Crystal record: LuSbO4 (P4/nbm)

LuSbO4 was derived from LuBiO4 (P2/c; itself a constructed crystal) by replacing Bi by P, then replacing P by Sb.

VASP relaxed the cell in r2SCAN, with PBE PAW potentials (O, Sb, Lu), a 520 eV cutoff, Gaussian smearing of 0.02 eV. That geometry also served for the hybrid HSE06 (VASP). A copy was also relaxed with PBEsol (VASP).

Computing times, on virtual CPUs of a shared Intel Xeon server
Method | k-points | One run
r2SCAN (VASP) | 6×5×5 | not given
PBEsol (VASP) | 6×5×5 | not given
r2SCAN+rVV10 (VASP) | 6×5×5 | not given
TASK (GPAW) | 6×5×5 | 10 min on 4 CPUs
DD-PBE0 (VASP) | 4×3×3 | not given
HSE06 (VASP) | 4×3×3 | not given
HSE06+BSE (VASP) | 5×4×4 | not given
One run is the wall time to compute the 12-atom cell from scratch, at fixed geometry with those k-points, plus any analysis of its bands, orbitals and charges, which differs between methods. One run of DD-PBE0 (VASP) leaves out the run for its permittivity. The time of a method with +BSE in its name includes its semilocal bands and screening, but not the run whose gap it borrows.

A machine-learned potential finds that this structure, once disturbed, distorts and gains at least 50 meV per atom. Spin-orbit coupling is left out of the properties listed below, though the crystal holds Sb.

Band gap (eV): r2SCAN gives 2.68, HSE06 gives 3.87, PBEsol gives 1.87
Formation energy (eV/atom): r2SCAN gives −2.595, PBEsol gives −2.425
Volume per atom (Å³): r2SCAN gives 11.96, PBEsol gives 11.86
Harmonic-mean electron mass (m_e): r2SCAN gives 0.367, PBEsol gives 0.324
Harmonic-mean hole mass (m_e): r2SCAN gives 2.65, PBEsol gives 2.29

In r2SCAN the gap is nearly direct; the valence edge is mainly O p; the conduction edge is mainly O p, Sb s and O s. Excitons were added by the Bethe-Salpeter equation (HSE06+BSE, in VASP), on r2SCAN bands moved rigidly to the gap of HSE06. The equation's k-mesh and limited bands can put its refractive index 5% off, or 10% near the absorption edge. HSE06's gap is often 1 to 3 eV too narrow in a wide-gap crystal, and about 1 eV in a thin film, which puts the excitons too low by as much, and an index up to 15% too high. In HSE06+BSE, the mean refractive index at 589 nm is 2.16.

At 0 K, r2SCAN finds it unstable against strain.

The crystal is tetragonal (P4/nbm). Its primitive cell in POSCAR format:
LuSbO4
1.0
5.0291 0 0.2114
0 5.3405 0
-0.2243 0 5.3358
O Lu Sb
8 2 2
Direct
0.2522 0.0576 0.0576
0.7478 0.9424 0.9424
0.7478 0.0576 0.4424
0.2522 0.9424 0.5576
0.2522 0.4424 0.4424
0.7478 0.5576 0.5576
0.7478 0.4424 0.0576
0.2522 0.5576 0.9424
0 0.25 0.75
0 0.75 0.25
0.5 0.75 0.75
0.5 0.25 0.25